Relaxed crystal structures

Fe2ScSbS5 (P21/m), relaxed in r2SCAN+rVV10:
{"group": "P2_1/m", "cell": {"a": 3.818, "b": 3.686, "c": 26.049, "beta": 90.51}, "sites": [["Fe", "2e", 0.2294, 0.25, 0.0038], ["Fe", "2e", 0.239, 0.25, 0.2705], ["Sc", "2e", 0.2468, 0.25, 0.4429], ["Sb", "2e", 0.2707, 0.25, 0.8372], ["S", "2e", 0.2308, 0.25, 0.1753], ["S", "2e", 0.2406, 0.25, 0.3528], ["S", "2e", 0.2527, 0.25, 0.5456], ["S", "2e", 0.2642, 0.25, 0.7422], ["S", "2e", 0.7259, 0.25, 0.0527]]}

Fe2ScSbS5 (C2/m), relaxed in r2SCAN+rVV10:
{"group": "C2/m", "cell": {"a": 11.926, "b": 3.706, "c": 15.433, "beta": 93.59}, "sites": [["Fe", "2a", 0, 0, 0], ["Fe", "2d", 0, 0.5, 0.5], ["Fe", "4i", 0.2314, 0.5, 0.1057], ["Sc", "4i", 0.4681, 0, 0.1899], ["Sb", "4i", 0.211, 0, 0.3768], ["S", "4i", 0.3645, 0, 0.0411], ["S", "4i", 0.103, 0, 0.1443], ["S", "4i", 0.3394, 0.5, 0.2377], ["S", "4i", 0.0599, 0.5, 0.3508], ["S", "4i", 0.1381, 0, 0.5279]]}

Fe2ScSbS5 (P21), relaxed in r2SCAN+rVV10:
{"group": "P2_1", "cell": {"a": 5.294, "b": 6.376, "c": 10.838, "beta": 85.68}, "sites": [["Sc", "2a", 0.7655, 0, 0.9212], ["Fe", "2a", 0.7702, 0.0453, 0.2343], ["Fe", "2a", 0.6486, -0.0671, 0.6168], ["S", "2a", 0.9998, 0.3521, 0.908], ["S", "2a", 0.484, 0.6835, 0.9033], ["S", "2a", 0.9892, 0.3568, 0.2872], ["S", "2a", 0.484, 0.6919, 0.2483], ["Sb", "2a", 0.8758, 0.3427, 0.6187], ["S", "2a", 0.5183, 0.5837, 0.5685]]}

Fe2AlSbS5 (P21), relaxed in r2SCAN+rVV10:
{"group": "P2_1", "cell": {"a": 4.701, "b": 5.702, "c": 10.551, "beta": 89.74}, "sites": [["Al", "2a", 0.7426, 0, 0.908], ["Fe", "2a", 0.7495, 0.0027, 0.2415], ["Fe", "2a", 0.7227, -0.0224, 0.596], ["S", "2a", 0.9573, 0.3916, 0.9123], ["S", "2a", 0.5482, 0.6091, 0.9114], ["S", "2a", 0.9706, 0.359, 0.2562], ["S", "2a", 0.5618, 0.6283, 0.2582], ["Sb", "2a", 0.9511, 0.3622, 0.5812], ["S", "2a", 0.5238, 0.618, 0.5819]]}

Fe2ScSbS5 (P21/m), relaxed in r2SCAN+rVV10:
{"group": "P2_1/m", "cell": {"a": 6.322, "b": 3.733, "c": 17.304, "beta": 88.4}, "sites": [["Sc", "2e", 0.2466, 0.25, 0.0025], ["S", "2e", 0.5823, 0.25, 0.0794], ["S", "2e", 0.0753, 0.75, 0.085], ["Fe", "2e", 0.616, 0.25, 0.2107], ["Fe", "2e", 0.0701, 0.75, 0.2203], ["S", "2e", 0.9181, 0.25, 0.274], ["S", "2e", 0.4218, 0.75, 0.2529], ["Sb", "2e", 0.5514, 0.75, 0.3913], ["S", "2e", 0.6881, -0.25, 0.5669]]}

Fe2ScSbS5 (P1), relaxed in r2SCAN+rVV10:
{"group": "P1", "cell": {"a": 3.715, "b": 6.258, "c": 16.762, "alpha": 92.45, "beta": 95.86, "gamma": 90.01}, "sites": [["Fe", "1a", 0, 0, 0], ["Fe", "1a", 0.1399, 0.4184, 0.2885], ["Fe", "1a", 0.4057, 0.0018, 0.8], ["Fe", "1a", 0.7339, 0.4662, 0.4879], ["Sc", "1a", 0.2787, 0.055, 0.5552], ["Sc", "1a", 0.8613, 0.5754, 0.7328], ["Sb", "1a", 0.4897, 0.5495, 0.97], ["Sb", "1a", 0.6493, 0.9751, 0.3178], ["S", "1a", 0.0225, 0.3536, 0.0401], ["S", "1a", 0.1168, 0.762, 0.2484], ["S", "1a", 0.1977, 0.3199, 0.4229], ["S", "1a", 0.337, 0.8113, 0.6775], ["S", "1a", 0.3957, 0.3617, 0.7956], ["S", "1a", 0.5312, 0.8684, 0.0641], ["S", "1a", 0.608, 0.274, 0.224], ["S", "1a", 0.744, 0.8271, 0.4919], ["S", "1a", 0.8037, 0.3037, 0.6104], ["S", "1a", 0.942, 0.8712, 0.8653]]}

Fe2ScSbS5 (P21/m), relaxed in r2SCAN+rVV10:
{"group": "P2_1/m", "cell": {"a": 9.515, "b": 3.718, "c": 11.46, "beta": 72.04}, "sites": [["Sc", "2e", 0.135, 0.25, 0.055], ["Sb", "2e", 0.4003, 0.75, 0.1687], ["Fe", "2e", 0.8094, 0.75, 0.3481], ["Fe", "2e", 0.6074, 0.25, 0.4544], ["S", "2e", 0.9468, 0.75, 0.139], ["S", "2e", 0.3325, 0.75, 0.9694], ["S", "2e", 0.2164, 0.25, 0.2558], ["S", "2e", 0.8451, 0.25, 0.4465], ["S", "2e", 0.5617, 0.75, 0.3557]]}

Fe2ScSbS5 (P21/c), relaxed in r2SCAN+rVV10:
{"group": "P2_1/c", "cell": {"a": 3.715, "b": 15.652, "c": 11.914, "beta": 90.23}, "sites": [["Fe", "2a", 0, 0, 0], ["Fe", "2d", 0.5, 0.5, 0], ["Fe", "4e", -0.0053, 0.2719, -0.0113], ["Sc", "4e", 0.5045, 0.1033, 0.2352], ["Sb", "4e", 0.8322, 0.3662, 0.2494], ["S", "4e", 0.5033, 0.4629, 0.3771], ["S", "4e", 0.4973, 0.3548, 0.0689], ["S", "4e", 0.5119, 0.2433, 0.3494], ["S", "4e", 0.0099, 0.0358, 0.3584], ["S", "4e", 0.0004, 0.1474, 0.0951]]}

Fe2ScSbS5 (P-1), relaxed in r2SCAN+rVV10:
{"group": "P-1", "cell": {"a": 7.51, "b": 9.242, "c": 23.42, "alpha": 98.79, "beta": 90.21, "gamma": 90.17}, "sites": [["Fe", "2i", 0.1026, 0.3884, 0.3863], ["Fe", "2i", 0.1211, 0.0809, 0.4785], ["Fe", "2i", 0.1278, 0.4663, 0.6622], ["Fe", "2i", 0.1381, 0.7659, 0.5675], ["Fe", "2i", 0.3639, 0.2363, 0.4326], ["Fe", "2i", 0.3688, 0.5346, 0.3369], ["Fe", "2i", 0.3786, 0.9181, 0.5211], ["Fe", "2i", 0.3955, 0.6078, 0.613], ["Sc", "2i", 0.1236, 0.6296, 0.8606], ["Sc", "2i", 0.1248, 0.6879, 0.196], ["Sc", "2i", 0.3715, 0.3122, 0.8043], ["Sc", "2i", 0.3766, 0.3697, 0.1387], ["Sb", "2i", 0.1237, 0.9677, 0.7511], ["Sb", "2i", 0.1261, 0.0174, 0.087], ["Sb", "2i", 0.3736, 0.9824, 0.9129], ["Sb", "2i", 0.3765, 0.0302, 0.2478], ["S", "2i", 0.1135, 0.3281, 0.4784], ["S", "2i", 0.1233, 0.1555, 0.8446], ["S", "2i", 0.1237, 0.4564, 0.7639], ["S", "2i", 0.1241, 0.6285, 0.3808], ["S", "2i", 0.1237, 0.8388, 0.9537], ["S", "2i", 0.1265, 0.5087, 0.1038], ["S", "2i", 0.1285, 0.1992, 0.1765], ["S", "2i", 0.1281, 0.8918, 0.2894], ["S", "2i", 0.1301, 0.0142, 0.5684], ["S", "2i", 0.1538, 0.7186, 0.66], ["S", "2i", 0.346, 0.2804, 0.3391], ["S", "2i", 0.3715, 0.1084, 0.7107], ["S", "2i", 0.3712, 0.9871, 0.4315], ["S", "2i", 0.3723, 0.8007, 0.8235], ["S", "2i", 0.3734, 0.4914, 0.8965], ["S", "2i", 0.3764, 0.1613, 0.0462], ["S", "2i", 0.3762, 0.8428, 0.1552], ["S", "2i", 0.3774, 0.3685, 0.6188], ["S", "2i", 0.3773, 0.5441, 0.2359], ["S", "2i", 0.3856, 0.6697, 0.521]]}

Fe2ScSbS5 (C2/m), relaxed in r2SCAN+rVV10:
{"group": "C2/m", "cell": {"a": 12.168, "b": 3.762, "c": 16.511, "beta": 83.89}, "sites": [["Fe", "4i", 0.1761, 0, 0.0255], ["Sc", "4i", 0.9268, 0.5, 0.1892], ["Fe", "4i", 0.1225, 0, 0.2804], ["Sb", "4i", 0.8321, 0, 0.3893], ["S", "4i", 0.8589, 0.5, 0.0457], ["S", "4i", 0.0652, 0, 0.1473], ["S", "4i", 0.7831, 0, 0.2437], ["S", "4i", 1.0004, 0.5, 0.3244], ["S", "4i", 0.1878, 0, 0.4159]]}

Fe2ScSbS5 (P-1), relaxed in r2SCAN+rVV10:
{"group": "P-1", "cell": {"a": 7.539, "b": 10.043, "c": 32.553, "alpha": 89.96, "beta": 89.24, "gamma": 68.48}, "sites": [["Fe", "2i", 0.0618, 0.1024, 0.3878], ["Fe", "2i", 0.0792, 0.5874, 0.4845], ["Fe", "2i", 0.0999, 0.0666, 0.58], ["Fe", "2i", 0.1194, 0.5483, 0.6791], ["Fe", "2i", 0.2204, 0.2823, 0.3566], ["Fe", "2i", 0.2421, 0.7561, 0.4504], ["Fe", "2i", 0.2581, 0.2437, 0.5496], ["Fe", "2i", 0.2802, 0.7155, 0.6427], ["Fe", "2i", 0.3794, 0.4473, 0.3205], ["Fe", "2i", 0.3995, 0.9338, 0.42], ["Fe", "2i", 0.421, 0.4124, 0.5155], ["Fe", "2i", 0.4384, 0.8962, 0.6116], ["Sc", "2i", 0.0323, 0.6617, 0.2207], ["Sc", "2i", 0.0606, 0.6497, 0.8147], ["Sc", "2i", 0.2032, 0.8424, 0.0162], ["Sc", "2i", 0.2969, 0.1577, 0.9838], ["Sc", "2i", 0.4393, 0.3506, 0.1856], ["Sc", "2i", 0.4693, 0.3381, 0.7794], ["Sb", "2i", 0.0985, 0.5433, 0.0636], ["Sb", "2i", 0.1264, 0.9725, 0.2547], ["Sb", "2i", 0.158, 0.9506, 0.8669], ["Sb", "2i", 0.3419, 0.0495, 0.1331], ["Sb", "2i", 0.3739, 0.0272, 0.7452], ["Sb", "2i", 0.4016, 0.4567, 0.9363], ["S", "2i", 0.0104, 0.2013, 0.324], ["S", "2i", 0.0121, 0.2148, 0.1137], ["S", "2i", 0.0436, 0.6627, 0.9939], ["S", "2i", 0.0468, 0.1675, 0.5162], ["S", "2i", 0.0538, 0.1752, 0.7138], ["S", "2i", 0.0906, 0.5218, 0.3528], ["S", "2i", 0.1164, 0.5016, 0.1576], ["S", "2i", 0.1249, 0.0029, 0.9544], ["S", "2i", 0.1322, 0.4887, 0.5487], ["S", "2i", 0.1424, 0.4973, 0.7496], ["S", "2i", 0.1883, 0.8579, 0.3865], ["S", "2i", 0.2026, 0.8243, 0.1907], ["S", "2i", 0.2197, 0.8335, 0.7946], ["S", "2i", 0.2265, 0.8207, 0.5791], ["S", "2i", 0.2319, 0.2944, 0.9138], ["S", "2i", 0.2679, 0.7056, 0.0863], ["S", "2i", 0.2711, 0.1798, 0.4206], ["S", "2i", 0.2797, 0.1666, 0.2054], ["S", "2i", 0.2969, 0.1761, 0.8091], ["S", "2i", 0.3119, 0.1412, 0.6134], ["S", "2i", 0.358, 0.5031, 0.2504], ["S", "2i", 0.3681, 0.5111, 0.4513], ["S", "2i", 0.3752, 0.9972, 0.0457], ["S", "2i", 0.3835, 0.4984, 0.8425], ["S", "2i", 0.4119, 0.4764, 0.6476], ["S", "2i", 0.4465, 0.8247, 0.2861], ["S", "2i", 0.4529, 0.8327, 0.4837], ["S", "2i", 0.4565, 0.3373, 0.0061], ["S", "2i", 0.4874, 0.8006, 0.6757], ["S", "2i", 0.4879, 0.785, 0.8862]]}

Fe2ScSbS5 (C2/m), relaxed in r2SCAN+rVV10:
{"group": "C2/m", "cell": {"a": 20.086, "b": 3.729, "c": 11.02, "beta": 108.77}, "sites": [["Fe", "4i", 0.9063, 0, 0.0611], ["Fe", "4i", 0.8001, 0.5, 0.0079], ["Sc", "4i", 0.0859, 0.5, 0.2906], ["Sb", "4i", 0.1833, 0, 0.5874], ["S", "4i", 0.9996, 0, 0.2431], ["S", "4i", 0.8101, 0, 0.1341], ["S", "4i", 0.1059, 0.5, 0.0648], ["S", "4i", 0.1845, 0, 0.3592], ["S", "4i", 0.0929, 0.5, 0.5349]]}

FeS (R-3m), relaxed in r2SCAN+rVV10:
{"group": "R-3m", "cell": {"a": 3.409, "c": 8.906}, "sites": [["Fe", "3a", 0, 0, 0], ["S", "3b", 0, 0, 0.5]]}

Fe2ScSbS5 (C2/m), relaxed in HSE06+D3:
{"group": "C2/m", "cell": {"a": 11.965, "b": 3.682, "c": 15.226, "beta": 93.78}, "sites": [["Fe", "2a", 0, 0, 0], ["Fe", "2d", 0, 0.5, 0.5], ["Fe", "4i", 0.2329, 0.5, 0.1067], ["Sc", "4i", 0.4668, 0, 0.1928], ["Sb", "4i", 0.2122, 0, 0.3756], ["S", "4i", 0.3653, 0, 0.0417], ["S", "4i", 0.1015, 0, 0.1482], ["S", "4i", 0.3416, 0.5, 0.2422], ["S", "4i", 0.063, 0.5, 0.35], ["S", "4i", 0.1428, 0, 0.5284]]}

Fe2ScSbS5 (P21/m), relaxed in HSE06+D3:
{"group": "P2_1/m", "cell": {"a": 9.276, "b": 3.747, "c": 11.265, "beta": 76.24}, "sites": [["Sc", "2e", 0.1433, 0.25, 0.056], ["Sb", "2e", 0.4301, 0.75, 0.1637], ["Fe", "2e", 0.8416, 0.75, 0.3447], ["Fe", "2e", 0.6218, 0.25, 0.4677], ["S", "2e", 0.9603, 0.75, 0.1357], ["S", "2e", 0.3274, 0.75, 0.9653], ["S", "2e", 0.2506, 0.25, 0.2503], ["S", "2e", 0.867, 0.25, 0.4544], ["S", "2e", 0.5719, 0.75, 0.3548]]}

Fe2ScSbS5 (P-1), relaxed in r2SCAN+rVV10:
{"group": "P-1", "cell": {"a": 3.751, "b": 14.82, "c": 15.762, "alpha": 64.93, "beta": 88.54, "gamma": 89.72}, "sites": [["Fe", "2i", 0.2141, 0.1945, 0.4877], ["Fe", "2i", 0.2426, 0.4367, 0.4998], ["Fe", "2i", 0.2564, 0.9301, 0.5062], ["Fe", "2i", 0.2669, 0.6903, 0.5025], ["Sc", "2i", 0.2377, 0.6432, 0.1147], ["Sc", "2i", 0.255, 0.1163, 0.9464], ["Sb", "2i", 0.2602, 0.5866, 0.8655], ["Sb", "2i", 0.2671, 0.9169, 0.8068], ["S", "2i", 0.2244, 0.2693, 0.5882], ["S", "2i", 0.2278, 0.179, 0.2224], ["S", "2i", 0.229, 0.4519, 0.225], ["S", "2i", 0.2355, 0.0287, 0.5843], ["S", "2i", 0.2385, 0.9612, 0.109], ["S", "2i", 0.2483, 0.5217, 0.5904], ["S", "2i", 0.2525, 0.4098, 0.9794], ["S", "2i", 0.2536, 0.8161, 0.9787], ["S", "2i", 0.2705, 0.2974, 0.8179], ["S", "2i", 0.2922, 0.7641, 0.6058]]}
